Relaxed structures from a DFT study of these cases:
- a 2-atom Pt cluster on bare MgO(100)
- a single Pt adatom on bare MgO(100)
- a 3-atom Pt cluster on bare MgO(100)
- a 4-atom Pt cluster on bare MgO(100)
- a 5-atom Pt cluster on bare MgO(100)
- a 6-atom Pt cluster on bare MgO(100)

They can include metastable forms and reference structures, such as a clean host or a free molecule. Learned potentials proposed many of the starting structures, and made any amorphous part.

A slab (Mg48O48Pt5), relaxed in PBEsol with the first 32 atoms held:
101
Lattice="11.8655 0 0 0 11.8655 0 0 0 22.7" pbc="T T F"
O 1.465 1.476 2
O 4.431 1.476 2
O 7.398 1.476 2
O 10.364 1.476 2
Mg 2.948 2.96 2.04
Mg 5.915 2.96 2.04
Mg 8.881 2.96 2.04
Mg 11.847 2.96 2.04
O 1.465 4.443 2
O 4.431 4.443 2
O 7.398 4.443 2
O 10.364 4.443 2
Mg 2.948 5.926 2.04
Mg 5.915 5.926 2.04
Mg 8.881 5.926 2.04
Mg 11.847 5.926 2.04
O 1.465 7.409 2
O 4.431 7.409 2
O 7.398 7.409 2
O 10.364 7.409 2
Mg 2.948 8.892 2.04
Mg 5.915 8.892 2.04
Mg 8.881 8.892 2.04
Mg 11.847 8.892 2.04
O 1.465 10.376 2
O 4.431 10.376 2
O 7.398 10.376 2
O 10.364 10.376 2
Mg 2.948 11.859 2.04
Mg 5.915 11.859 2.04
Mg 8.881 11.859 2.04
Mg 11.847 11.859 2.04
Mg 1.47 1.477 4.136
Mg 4.431 1.476 4.127
Mg 7.393 1.475 4.136
Mg 10.364 1.476 4.117
O 2.95 2.962 4.125
O 5.912 2.961 4.124
Mg 1.47 4.446 4.136
Mg 4.431 4.444 4.128
Mg 7.391 4.446 4.134
Mg 10.365 4.443 4.13
O 2.949 5.929 4.127
O 5.913 5.93 4.125
O 8.887 5.924 4.145
O 11.843 5.924 4.145
Mg 1.471 7.409 4.131
Mg 4.431 7.409 4.129
Mg 7.392 7.409 4.132
Mg 10.364 7.409 4.149
O 2.95 8.888 4.125
O 5.914 8.889 4.127
O 8.886 8.894 4.145
O 11.842 8.895 4.145
Mg 1.471 10.372 4.133
Mg 4.432 10.374 4.128
Mg 7.393 10.373 4.136
Mg 10.364 10.376 4.13
O 2.951 11.857 4.124
O 5.913 11.857 4.125
O 8.889 2.966 4.158
O 11.839 2.966 4.156
O 8.889 11.852 4.157
O 11.839 11.852 4.158
O 1.503 1.478 6.238
O 7.36 1.475 6.238
O 10.364 1.476 6.177
Mg 2.969 2.962 6.226
Mg 5.891 2.962 6.225
O 1.49 4.457 6.247
O 7.37 4.459 6.236
Mg 2.961 5.926 6.227
Mg 5.901 5.926 6.226
Mg 2.961 8.892 6.225
Mg 5.902 8.893 6.227
O 1.493 10.359 6.236
O 7.373 10.361 6.247
Mg 2.972 11.857 6.225
Mg 5.894 11.857 6.226
O 4.431 1.476 6.256
Mg 0.082 2.972 6.293
Mg 8.768 2.972 6.29
O 4.431 4.444 6.258
O 10.376 4.524 6.309
Mg 0.023 5.958 6.256
Mg 8.841 5.955 6.253
O 1.482 7.41 6.265
O 4.431 7.409 6.261
O 7.381 7.409 6.265
O 10.364 7.409 6.283
Mg 0.022 8.863 6.253
Mg 8.839 8.86 6.256
O 10.352 10.295 6.309
O 4.432 10.374 6.258
Mg 0.095 11.846 6.289
Mg 8.781 11.847 6.293
Pt 10.364 1.477 8.233
Pt 10.294 3.933 8.347
Pt 10.434 10.886 8.347
Pt 10.795 0.267 10.448
Pt 9.933 2.687 10.448

A slab (Mg48O48Pt5), relaxed in rev-vdW-DF2 with the first 32 atoms held:
101
Lattice="11.8655 0 0 0 11.8655 0 0 0 22.7" pbc="T T F"
O 1.465 1.476 2
O 4.431 1.476 2
O 7.398 1.476 2
O 10.364 1.476 2
Mg 2.948 2.96 2.04
Mg 5.915 2.96 2.04
Mg 8.881 2.96 2.04
Mg 11.847 2.96 2.04
O 1.465 4.443 2
O 4.431 4.443 2
O 7.398 4.443 2
O 10.364 4.443 2
Mg 2.948 5.926 2.04
Mg 5.915 5.926 2.04
Mg 8.881 5.926 2.04
Mg 11.847 5.926 2.04
O 1.465 7.409 2
O 4.431 7.409 2
O 7.398 7.409 2
O 10.364 7.409 2
Mg 2.948 8.892 2.04
Mg 5.915 8.892 2.04
Mg 8.881 8.892 2.04
Mg 11.847 8.892 2.04
O 1.465 10.376 2
O 4.431 10.376 2
O 7.398 10.376 2
O 10.364 10.376 2
Mg 2.948 11.859 2.04
Mg 5.915 11.859 2.04
Mg 8.881 11.859 2.04
Mg 11.847 11.859 2.04
Mg 4.431 1.476 4.142
Mg 10.364 1.476 4.137
O 2.95 2.962 4.141
O 5.912 2.961 4.14
Mg 4.431 4.444 4.143
Mg 10.364 4.442 4.142
O 2.949 5.929 4.143
O 5.913 5.93 4.142
Mg 1.47 7.409 4.148
Mg 4.431 7.409 4.144
Mg 7.393 7.409 4.148
O 2.95 8.889 4.142
O 5.914 8.889 4.143
Mg 4.432 10.374 4.143
Mg 10.364 10.376 4.142
O 2.95 11.858 4.14
O 5.913 11.857 4.141
Mg 1.469 1.477 4.153
Mg 7.393 1.476 4.153
O 8.889 2.966 4.174
O 11.839 2.966 4.173
Mg 1.469 4.445 4.153
Mg 7.392 4.446 4.151
O 8.887 5.923 4.162
O 11.842 5.924 4.162
Mg 10.364 7.409 4.167
O 8.886 8.895 4.162
O 11.841 8.895 4.162
Mg 1.471 10.373 4.151
Mg 7.393 10.373 4.153
O 8.889 11.853 4.173
O 11.839 11.853 4.174
O 10.364 1.476 6.22
O 1.499 1.477 6.268
O 4.431 1.476 6.284
O 7.364 1.476 6.268
Mg 0.079 2.971 6.329
Mg 2.969 2.961 6.262
Mg 5.892 2.962 6.261
Mg 8.774 2.972 6.328
O 4.431 4.444 6.287
O 1.488 4.456 6.275
O 7.372 4.458 6.266
O 10.374 4.517 6.341
Mg 2.961 5.926 6.263
Mg 5.902 5.926 6.262
Mg 0.022 5.957 6.292
Mg 8.842 5.954 6.29
O 1.481 7.41 6.295
O 4.431 7.409 6.289
O 7.381 7.409 6.295
O 10.364 7.409 6.313
Mg 0.021 8.864 6.29
Mg 2.961 8.892 6.262
Mg 5.902 8.893 6.263
Mg 8.841 8.861 6.292
O 10.354 10.302 6.341
O 1.491 10.36 6.266
O 4.432 10.375 6.287
O 7.374 10.362 6.275
Mg 0.089 11.846 6.327
Mg 8.784 11.847 6.329
Mg 2.97 11.857 6.261
Mg 5.894 11.857 6.262
Pt 10.366 1.476 8.301
Pt 10.303 3.952 8.417
Pt 10.428 10.865 8.417
Pt 10.798 0.247 10.543
Pt 9.943 2.704 10.545

A slab (Mg48O48Pt6, net moment 4 μB), relaxed in r2SCAN+rVV10 with the first 32 atoms held:
102
Lattice="11.8655 0 0 0 11.8655 0 0 0 22.7" pbc="T T F"
O 1.465 1.476 2
O 4.431 1.476 2
O 7.398 1.476 2
O 10.364 1.476 2
Mg 2.948 2.96 2.04
Mg 5.915 2.96 2.04
Mg 8.881 2.96 2.04
Mg 11.847 2.96 2.04
O 1.465 4.443 2
O 4.431 4.443 2
O 7.398 4.443 2
O 10.364 4.443 2
Mg 2.948 5.926 2.04
Mg 5.915 5.926 2.04
Mg 8.881 5.926 2.04
Mg 11.847 5.926 2.04
O 1.465 7.409 2
O 4.431 7.409 2
O 7.398 7.409 2
O 10.364 7.409 2
Mg 2.948 8.892 2.04
Mg 5.915 8.892 2.04
Mg 8.881 8.892 2.04
Mg 11.847 8.892 2.04
O 1.465 10.376 2
O 4.431 10.376 2
O 7.398 10.376 2
O 10.364 10.376 2
Mg 2.948 11.859 2.04
Mg 5.915 11.859 2.04
Mg 8.881 11.859 2.04
Mg 11.847 11.859 2.04
Mg 1.472 1.476 4.088
Mg 4.422 1.476 4.074
Mg 7.397 1.476 4.112
Mg 10.366 1.476 4.146
O 2.919 2.956 4.117
O 5.929 2.986 4.105
O 8.884 2.978 4.134
Mg 1.465 4.441 4.129
Mg 4.432 4.449 4.112
Mg 7.397 4.442 4.098
Mg 10.364 4.441 4.139
O 2.944 5.931 4.107
O 5.932 5.925 4.13
O 8.873 5.919 4.143
O 11.841 5.923 4.12
Mg 1.465 7.409 4.116
Mg 4.428 7.409 4.12
Mg 7.397 7.409 4.139
Mg 10.368 7.409 4.124
O 2.944 8.887 4.107
O 5.932 8.893 4.13
O 8.873 8.899 4.143
O 11.841 8.895 4.12
Mg 1.465 10.377 4.129
Mg 4.432 10.37 4.112
Mg 7.397 10.377 4.098
Mg 10.364 10.378 4.139
O 5.93 11.832 4.105
O 8.884 11.84 4.134
O 2.919 11.862 4.117
O 11.86 0.012 4.154
O 11.86 2.941 4.154
O 4.415 1.476 6.035
O 7.409 1.476 6.125
Mg 5.843 0.06 6.217
Mg 5.843 2.893 6.217
Mg 3.006 3.014 6.239
O 1.462 4.449 6.229
O 4.43 4.483 6.164
Mg 2.941 5.933 6.2
Mg 11.861 5.93 6.211
Mg 5.878 5.952 6.232
Mg 8.917 5.957 6.239
O 1.464 7.409 6.228
O 4.419 7.409 6.233
O 7.4 7.409 6.249
O 10.379 7.409 6.245
Mg 2.941 8.886 6.2
Mg 5.878 8.866 6.231
Mg 8.917 8.861 6.239
Mg 11.861 8.889 6.211
O 4.43 10.336 6.164
O 1.462 10.37 6.229
Mg 3.006 11.805 6.238
Mg 8.889 0.028 6.252
O 10.374 1.476 6.258
Mg 8.889 2.925 6.252
Mg 11.829 2.995 6.266
O 10.361 4.449 6.254
O 10.361 10.369 6.254
Mg 11.829 11.824 6.266
O 7.43 4.501 6.384
O 7.43 10.318 6.384
O 1.429 1.476 6.517
Pt 2.557 1.477 8.398
Pt 6.949 3.83 8.4
Pt 6.949 10.989 8.4
Pt 4.672 0.179 8.94
Pt 4.672 2.774 8.94
Pt 6.843 1.476 9.306

A slab (Mg48O48Pt6, net moment 4 μB), relaxed in r2SCAN+rVV10 with the first 32 atoms held:
102
Lattice="11.8655 0 0 0 11.8655 0 0 0 22.7" pbc="T T F"
O 1.465 1.476 2
O 4.431 1.476 2
O 7.398 1.476 2
O 10.364 1.476 2
Mg 2.948 2.96 2.04
Mg 5.915 2.96 2.04
Mg 8.881 2.96 2.04
Mg 11.847 2.96 2.04
O 1.465 4.443 2
O 4.431 4.443 2
O 7.398 4.443 2
O 10.364 4.443 2
Mg 2.948 5.926 2.04
Mg 5.915 5.926 2.04
Mg 8.881 5.926 2.04
Mg 11.847 5.926 2.04
O 1.465 7.409 2
O 4.431 7.409 2
O 7.398 7.409 2
O 10.364 7.409 2
Mg 2.948 8.892 2.04
Mg 5.915 8.892 2.04
Mg 8.881 8.892 2.04
Mg 11.847 8.892 2.04
O 1.465 10.376 2
O 4.431 10.376 2
O 7.398 10.376 2
O 10.364 10.376 2
Mg 2.948 11.859 2.04
Mg 5.915 11.859 2.04
Mg 8.881 11.859 2.04
Mg 11.847 11.859 2.04
O 2.952 -0.001 4.108
Mg 1.469 1.477 4.118
Mg 4.431 1.477 4.115
Mg 7.393 1.477 4.122
Mg 10.365 1.477 4.138
O 2.952 2.955 4.108
O 5.921 2.962 4.119
O 8.888 2.965 4.14
O 11.832 2.959 4.13
Mg 1.465 4.44 4.114
Mg 4.43 4.445 4.128
Mg 7.398 4.446 4.136
Mg 10.367 4.445 4.1
O 2.974 5.927 4.116
O 5.904 5.942 4.149
O 8.878 5.908 4.132
O 11.833 5.9 4.106
Mg 1.474 7.408 4.077
Mg 4.422 7.409 4.101
Mg 7.395 7.408 4.142
Mg 10.365 7.409 4.108
O 2.973 8.89 4.118
O 5.904 8.876 4.15
O 8.879 8.914 4.134
O 11.831 8.92 4.107
Mg 1.465 10.379 4.113
Mg 4.429 10.373 4.128
Mg 7.397 10.373 4.137
Mg 10.367 10.373 4.088
O 8.891 11.85 4.146
O 5.921 11.856 4.12
O 11.828 11.857 4.132
O 1.479 7.403 6.04
O 10.348 7.415 6.11
Mg 0.025 0.028 6.23
Mg 2.956 -0.001 6.199
Mg 8.839 0.031 6.241
O 1.479 1.479 6.232
O 4.433 1.477 6.228
O 7.382 1.478 6.243
O 10.362 1.476 6.248
Mg 0.02 2.936 6.228
Mg 8.845 2.929 6.232
Mg 2.956 2.955 6.2
Mg 5.901 2.957 6.21
O 1.467 4.407 6.173
O 4.435 4.437 6.23
O 7.403 4.436 6.25
Mg 2.892 5.878 6.244
Mg 0.05 5.988 6.227
Mg 0.055 8.82 6.225
O 1.462 10.417 6.163
O 4.434 10.381 6.23
Mg 5.899 11.862 6.21
Mg 5.931 5.893 6.254
Mg 8.873 5.96 6.252
O 7.385 7.409 6.253
Mg 2.887 8.943 6.25
Mg 5.928 8.925 6.254
Mg 8.864 8.854 6.251
O 7.403 10.382 6.251
O 10.337 4.382 6.366
O 10.332 10.436 6.403
O 4.463 7.407 6.468
Pt 10.79 5.002 8.401
Pt 3.372 7.405 8.416
Pt 10.795 9.89 8.38
Pt 1.218 8.737 8.908
Pt 1.187 6.197 9.014
Pt 10.867 7.437 9.047

A slab (Mg48O48Pt6, net moment 2 μB), relaxed in r2SCAN+rVV10 with the first 32 atoms held:
102
Lattice="11.8655 0 0 0 11.8655 0 0 0 22.7" pbc="T T F"
O 1.465 1.476 2
O 4.431 1.476 2
O 7.398 1.476 2
O 10.364 1.476 2
Mg 2.948 2.96 2.04
Mg 5.915 2.96 2.04
Mg 8.881 2.96 2.04
Mg 11.847 2.96 2.04
O 1.465 4.443 2
O 4.431 4.443 2
O 7.398 4.443 2
O 10.364 4.443 2
Mg 2.948 5.926 2.04
Mg 5.915 5.926 2.04
Mg 8.881 5.926 2.04
Mg 11.847 5.926 2.04
O 1.465 7.409 2
O 4.431 7.409 2
O 7.398 7.409 2
O 10.364 7.409 2
Mg 2.948 8.892 2.04
Mg 5.915 8.892 2.04
Mg 8.881 8.892 2.04
Mg 11.847 8.892 2.04
O 1.465 10.376 2
O 4.431 10.376 2
O 7.398 10.376 2
O 10.364 10.376 2
Mg 2.948 11.859 2.04
Mg 5.915 11.859 2.04
Mg 8.881 11.859 2.04
Mg 11.847 11.859 2.04
Mg 1.465 1.476 4.115
Mg 4.426 1.476 4.118
Mg 7.398 1.476 4.134
Mg 10.37 1.476 4.118
O 2.947 2.957 4.113
O 5.921 2.962 4.132
O 8.874 2.962 4.133
O 11.848 2.957 4.113
Mg 1.465 4.442 4.114
Mg 4.426 4.442 4.121
Mg 7.398 4.45 4.111
Mg 10.369 4.442 4.121
O 2.946 5.924 4.111
O 5.919 5.923 4.138
O 8.876 5.923 4.138
O 11.85 5.924 4.111
Mg 1.465 7.409 4.114
Mg 4.425 7.409 4.119
Mg 7.398 7.409 4.112
Mg 10.37 7.409 4.12
O 2.946 8.894 4.111
O 5.919 8.895 4.138
O 8.876 8.895 4.138
O 11.85 8.894 4.111
Mg 1.465 10.377 4.114
Mg 4.426 10.377 4.12
Mg 7.398 10.369 4.111
Mg 10.369 10.377 4.121
O 2.947 11.862 4.113
O 5.921 11.857 4.133
O 8.874 11.856 4.133
O 11.848 11.862 4.113
Mg 5.87 0.016 6.225
Mg 8.926 0.016 6.225
O 1.465 1.476 6.23
O 4.417 1.476 6.235
O 10.378 1.476 6.235
Mg 5.87 2.937 6.225
Mg 8.925 2.937 6.225
Mg 2.935 2.96 6.202
Mg 11.86 2.96 6.202
O 1.465 4.442 6.228
O 4.409 4.432 6.213
O 7.399 4.415 6.245
O 10.386 4.432 6.213
Mg 0.003 5.924 6.201
Mg 2.926 5.925 6.201
O 1.465 7.409 6.225
O 4.395 7.409 6.211
O 7.398 7.409 6.175
O 10.4 7.409 6.212
Mg 0.003 8.894 6.201
Mg 2.926 8.894 6.201
O 1.465 10.377 6.228
O 4.409 10.387 6.213
O 7.397 10.402 6.244
O 10.386 10.387 6.213
Mg 2.935 11.858 6.202
Mg 11.86 11.858 6.202
O 7.398 1.476 6.264
Mg 5.813 5.928 6.26
Mg 8.98 5.927 6.26
Mg 5.815 8.892 6.259
Mg 8.981 8.891 6.26
Pt 7.388 4.855 8.314
Pt 7.397 7.411 8.285
Pt 7.402 9.966 8.313
Pt 7.391 7.411 10.708
Pt 7.37 5.02 10.751
Pt 7.416 9.801 10.751

A slab (Mg48O48Pt6, net moment 4 μB), relaxed in PBEsol with the first 32 atoms held:
102
Lattice="11.8655 0 0 0 11.8655 0 0 0 22.7" pbc="T T F"
O 1.465 1.476 2
O 4.431 1.476 2
O 7.398 1.476 2
O 10.364 1.476 2
Mg 2.948 2.96 2.04
Mg 5.915 2.96 2.04
Mg 8.881 2.96 2.04
Mg 11.847 2.96 2.04
O 1.465 4.443 2
O 4.431 4.443 2
O 7.398 4.443 2
O 10.364 4.443 2
Mg 2.948 5.926 2.04
Mg 5.915 5.926 2.04
Mg 8.881 5.926 2.04
Mg 11.847 5.926 2.04
O 1.465 7.409 2
O 4.431 7.409 2
O 7.398 7.409 2
O 10.364 7.409 2
Mg 2.948 8.892 2.04
Mg 5.915 8.892 2.04
Mg 8.881 8.892 2.04
Mg 11.847 8.892 2.04
O 1.465 10.376 2
O 4.431 10.376 2
O 7.398 10.376 2
O 10.364 10.376 2
Mg 2.948 11.859 2.04
Mg 5.915 11.859 2.04
Mg 8.881 11.859 2.04
Mg 11.847 11.859 2.04
Mg 1.471 1.476 4.09
Mg 4.423 1.476 4.088
Mg 7.397 1.476 4.126
O 2.916 2.955 4.132
O 5.93 2.987 4.121
O 8.883 2.98 4.148
Mg 1.465 4.442 4.144
Mg 4.432 4.449 4.128
Mg 7.397 4.443 4.109
O 2.944 5.932 4.119
O 5.933 5.924 4.145
O 11.841 5.923 4.131
Mg 1.465 7.409 4.128
Mg 4.431 7.409 4.137
Mg 10.367 7.409 4.137
O 2.944 8.887 4.119
O 5.933 8.894 4.145
O 11.841 8.895 4.131
Mg 1.465 10.376 4.143
Mg 4.432 10.37 4.128
Mg 7.397 10.376 4.108
O 5.93 11.832 4.121
O 8.883 11.839 4.148
O 2.916 11.864 4.132
O 11.862 0.015 4.172
Mg 10.364 1.476 4.163
O 11.862 2.938 4.171
Mg 10.364 4.44 4.155
O 8.874 5.918 4.157
Mg 7.398 7.409 4.156
O 8.874 8.9 4.157
Mg 10.364 10.378 4.155
O 4.403 1.476 6.054
O 7.412 1.476 6.143
O 4.43 4.487 6.191
Mg 2.941 5.934 6.224
Mg 11.861 5.93 6.233
Mg 2.941 8.884 6.224
Mg 11.861 8.888 6.233
O 4.43 10.332 6.191
Mg 8.888 0.026 6.285
Mg 5.838 0.062 6.254
O 10.377 1.476 6.284
Mg 5.838 2.89 6.254
Mg 8.888 2.926 6.285
Mg 3.005 3.017 6.271
Mg 11.826 2.997 6.297
O 1.461 4.448 6.255
O 10.362 4.451 6.281
Mg 5.88 5.954 6.267
Mg 8.921 5.961 6.269
O 1.464 7.409 6.255
O 4.418 7.409 6.263
O 7.402 7.409 6.274
O 10.383 7.409 6.274
Mg 5.88 8.865 6.266
Mg 8.921 8.857 6.269
O 1.461 10.37 6.255
O 10.362 10.368 6.281
Mg 3.005 11.801 6.27
Mg 11.826 11.822 6.296
O 7.438 4.518 6.438
O 7.438 10.301 6.438
O 1.414 1.476 6.606
Pt 2.554 1.476 8.423
Pt 6.954 3.816 8.414
Pt 6.954 11.002 8.414
Pt 4.656 0.182 8.975
Pt 4.656 2.771 8.975
Pt 6.81 1.476 9.279

A slab (Mg48O48Pt6, net moment 4 μB), relaxed in rev-vdW-DF2 with the first 32 atoms held:
102
Lattice="11.8655 0 0 0 11.8655 0 0 0 22.7" pbc="T T F"
O 1.465 1.476 2
O 4.431 1.476 2
O 7.398 1.476 2
O 10.364 1.476 2
Mg 2.948 2.96 2.04
Mg 5.915 2.96 2.04
Mg 8.881 2.96 2.04
Mg 11.847 2.96 2.04
O 1.465 4.443 2
O 4.431 4.443 2
O 7.398 4.443 2
O 10.364 4.443 2
Mg 2.948 5.926 2.04
Mg 5.915 5.926 2.04
Mg 8.881 5.926 2.04
Mg 11.847 5.926 2.04
O 1.465 7.409 2
O 4.431 7.409 2
O 7.398 7.409 2
O 10.364 7.409 2
Mg 2.948 8.892 2.04
Mg 5.915 8.892 2.04
Mg 8.881 8.892 2.04
Mg 11.847 8.892 2.04
O 1.465 10.376 2
O 4.431 10.376 2
O 7.398 10.376 2
O 10.364 10.376 2
Mg 2.948 11.859 2.04
Mg 5.915 11.859 2.04
Mg 8.881 11.859 2.04
Mg 11.847 11.859 2.04
Mg 1.471 1.476 4.11
Mg 4.424 1.476 4.109
Mg 7.396 1.476 4.145
O 2.919 2.955 4.147
O 5.929 2.985 4.135
Mg 4.432 4.447 4.145
Mg 7.396 4.442 4.125
O 2.945 5.931 4.137
Mg 1.465 7.409 4.145
O 2.945 8.887 4.137
O 11.841 8.895 4.15
Mg 4.432 10.371 4.144
Mg 7.396 10.377 4.125
O 5.929 11.834 4.135
O 2.919 11.863 4.147
O 11.86 0.012 4.186
Mg 10.365 1.476 4.176
O 11.86 2.941 4.186
O 8.884 2.978 4.164
Mg 1.465 4.442 4.16
Mg 10.364 4.44 4.169
O 5.931 5.925 4.162
O 8.874 5.919 4.174
O 11.841 5.924 4.15
Mg 4.43 7.409 4.151
Mg 7.398 7.409 4.17
Mg 10.367 7.409 4.154
O 5.931 8.893 4.162
O 8.874 8.899 4.174
Mg 1.465 10.377 4.159
Mg 10.364 10.378 4.169
O 8.884 11.841 4.164
O 4.411 1.476 6.096
O 7.408 1.476 6.179
O 4.431 4.48 6.222
O 4.431 10.338 6.222
Mg 8.888 0.026 6.314
Mg 5.847 0.057 6.289
O 10.375 1.476 6.314
Mg 5.847 2.896 6.289
Mg 8.888 2.927 6.314
Mg 3.003 3.011 6.302
Mg 11.827 2.994 6.328
O 1.462 4.447 6.286
O 10.36 4.449 6.311
Mg 2.941 5.933 6.262
Mg 11.861 5.93 6.272
Mg 5.881 5.952 6.297
Mg 8.917 5.957 6.302
O 1.464 7.409 6.286
O 4.419 7.409 6.294
O 7.401 7.409 6.304
O 10.38 7.409 6.304
Mg 2.941 8.886 6.262
Mg 5.881 8.867 6.297
Mg 8.917 8.861 6.302
Mg 11.861 8.889 6.272
O 1.462 10.372 6.286
O 10.36 10.369 6.311
Mg 3.003 11.807 6.302
Mg 11.827 11.824 6.328
O 7.429 4.503 6.452
O 7.429 10.316 6.453
O 1.423 1.476 6.597
Pt 2.546 1.476 8.497
Pt 6.97 3.821 8.499
Pt 6.97 10.998 8.499
Pt 4.655 0.161 9.052
Pt 4.655 2.791 9.052
Pt 6.833 1.476 9.419

A slab (Mg48O48Pt6, net moment 2 μB), relaxed in PBEsol with the first 32 atoms held:
102
Lattice="11.8655 0 0 0 11.8655 0 0 0 22.7" pbc="T T F"
O 1.465 1.476 2
O 4.431 1.476 2
O 7.398 1.476 2
O 10.364 1.476 2
Mg 2.948 2.96 2.04
Mg 5.915 2.96 2.04
Mg 8.881 2.96 2.04
Mg 11.847 2.96 2.04
O 1.465 4.443 2
O 4.431 4.443 2
O 7.398 4.443 2
O 10.364 4.443 2
Mg 2.948 5.926 2.04
Mg 5.915 5.926 2.04
Mg 8.881 5.926 2.04
Mg 11.847 5.926 2.04
O 1.465 7.409 2
O 4.431 7.409 2
O 7.398 7.409 2
O 10.364 7.409 2
Mg 2.948 8.892 2.04
Mg 5.915 8.892 2.04
Mg 8.881 8.892 2.04
Mg 11.847 8.892 2.04
O 1.465 10.376 2
O 4.431 10.376 2
O 7.398 10.376 2
O 10.364 10.376 2
Mg 2.948 11.859 2.04
Mg 5.915 11.859 2.04
Mg 8.881 11.859 2.04
Mg 11.847 11.859 2.04
Mg 1.465 1.476 4.128
Mg 4.425 1.476 4.132
Mg 10.37 1.476 4.132
O 2.947 2.957 4.126
O 5.922 2.963 4.148
O 8.873 2.963 4.148
O 11.848 2.957 4.126
Mg 1.465 4.441 4.127
Mg 4.426 4.442 4.136
Mg 10.369 4.442 4.136
Mg 7.398 4.45 4.123
O 2.946 5.924 4.123
O 11.85 5.924 4.123
Mg 1.465 7.409 4.126
Mg 4.425 7.409 4.134
Mg 7.398 7.409 4.127
Mg 10.37 7.409 4.134
O 2.946 8.894 4.123
O 11.85 8.894 4.123
Mg 1.465 10.377 4.126
Mg 4.426 10.376 4.136
Mg 7.398 10.368 4.123
Mg 10.369 10.376 4.136
O 2.947 11.862 4.126
O 5.922 11.855 4.148
O 8.873 11.855 4.148
O 11.848 11.862 4.126
Mg 7.398 1.476 4.151
O 5.921 5.923 4.155
O 8.875 5.923 4.155
O 5.921 8.896 4.155
O 8.875 8.896 4.155
Mg 2.934 2.96 6.226
Mg 11.861 2.96 6.226
O 4.406 4.431 6.242
O 10.389 4.431 6.243
Mg 0.005 5.924 6.225
Mg 2.925 5.924 6.225
O 4.39 7.409 6.239
O 7.398 7.409 6.205
O 10.405 7.409 6.239
Mg 0.005 8.894 6.225
Mg 2.925 8.894 6.225
O 4.406 10.387 6.242
O 10.389 10.388 6.242
Mg 2.934 11.858 6.226
Mg 11.861 11.858 6.226
Mg 5.868 0.017 6.254
Mg 8.928 0.017 6.254
O 1.465 1.476 6.259
O 4.415 1.476 6.264
O 7.398 1.476 6.294
O 10.381 1.476 6.265
Mg 5.868 2.936 6.253
Mg 8.928 2.936 6.254
O 1.465 4.441 6.256
O 7.398 4.41 6.284
Mg 5.81 5.929 6.294
Mg 8.984 5.929 6.294
O 1.465 7.409 6.253
Mg 5.811 8.889 6.294
Mg 8.985 8.889 6.294
O 1.465 10.377 6.256
O 7.397 10.408 6.283
Pt 7.394 4.866 8.331
Pt 7.399 7.41 8.31
Pt 7.402 9.955 8.331
Pt 7.398 7.41 10.733
Pt 7.387 5.022 10.765
Pt 7.416 9.799 10.765

A slab (Mg48O48Pt6, net moment 2 μB), relaxed in rev-vdW-DF2 with the first 32 atoms held:
102
Lattice="11.8655 0 0 0 11.8655 0 0 0 22.7" pbc="T T F"
O 1.465 1.476 2
O 4.431 1.476 2
O 7.398 1.476 2
O 10.364 1.476 2
Mg 2.948 2.96 2.04
Mg 5.915 2.96 2.04
Mg 8.881 2.96 2.04
Mg 11.847 2.96 2.04
O 1.465 4.443 2
O 4.431 4.443 2
O 7.398 4.443 2
O 10.364 4.443 2
Mg 2.948 5.926 2.04
Mg 5.915 5.926 2.04
Mg 8.881 5.926 2.04
Mg 11.847 5.926 2.04
O 1.465 7.409 2
O 4.431 7.409 2
O 7.398 7.409 2
O 10.364 7.409 2
Mg 2.948 8.892 2.04
Mg 5.915 8.892 2.04
Mg 8.881 8.892 2.04
Mg 11.847 8.892 2.04
O 1.465 10.376 2
O 4.431 10.376 2
O 7.398 10.376 2
O 10.364 10.376 2
Mg 2.948 11.859 2.04
Mg 5.915 11.859 2.04
Mg 8.881 11.859 2.04
Mg 11.847 11.859 2.04
Mg 1.465 1.476 4.145
Mg 4.426 1.476 4.148
Mg 10.37 1.476 4.148
O 2.947 2.957 4.143
O 11.848 2.957 4.143
Mg 1.465 4.442 4.144
Mg 7.398 4.45 4.141
O 2.945 5.925 4.141
O 11.85 5.924 4.141
Mg 1.465 7.409 4.144
Mg 7.398 7.409 4.144
O 2.946 8.894 4.141
O 11.85 8.894 4.141
Mg 1.465 10.377 4.144
Mg 7.398 10.369 4.14
O 2.947 11.862 4.143
O 11.848 11.862 4.143
Mg 7.398 1.476 4.165
O 5.921 2.962 4.164
O 8.874 2.962 4.164
Mg 4.427 4.442 4.152
Mg 10.369 4.442 4.152
O 5.92 5.923 4.169
O 8.876 5.923 4.169
Mg 4.426 7.409 4.15
Mg 10.37 7.409 4.151
O 5.92 8.895 4.169
O 8.876 8.895 4.169
Mg 4.427 10.376 4.151
Mg 10.369 10.376 4.152
O 5.921 11.856 4.164
O 8.874 11.856 4.164
O 7.398 7.409 6.238
Mg 5.871 0.016 6.289
Mg 8.925 0.015 6.288
O 1.465 1.476 6.289
O 4.417 1.476 6.294
O 7.398 1.476 6.322
O 10.379 1.476 6.294
Mg 5.871 2.937 6.288
Mg 8.925 2.937 6.289
Mg 2.935 2.96 6.264
Mg 11.86 2.96 6.264
O 1.465 4.442 6.287
O 4.409 4.432 6.27
O 7.399 4.417 6.308
O 10.387 4.432 6.271
Mg 0.003 5.924 6.263
Mg 2.927 5.924 6.263
Mg 5.816 5.928 6.326
Mg 8.979 5.927 6.326
O 1.465 7.409 6.285
O 4.394 7.409 6.269
O 10.401 7.409 6.269
Mg 0.003 8.894 6.263
Mg 2.927 8.894 6.263
Mg 5.817 8.891 6.325
Mg 8.979 8.891 6.326
O 1.465 10.377 6.287
O 4.409 10.387 6.27
O 7.397 10.401 6.307
O 10.387 10.387 6.27
Mg 2.936 11.858 6.264
Mg 11.86 11.858 6.264
Pt 7.391 4.838 8.394
Pt 7.397 7.41 8.369
Pt 7.402 9.982 8.394
Pt 7.378 4.998 10.847
Pt 7.399 7.41 10.81
Pt 7.415 9.823 10.847
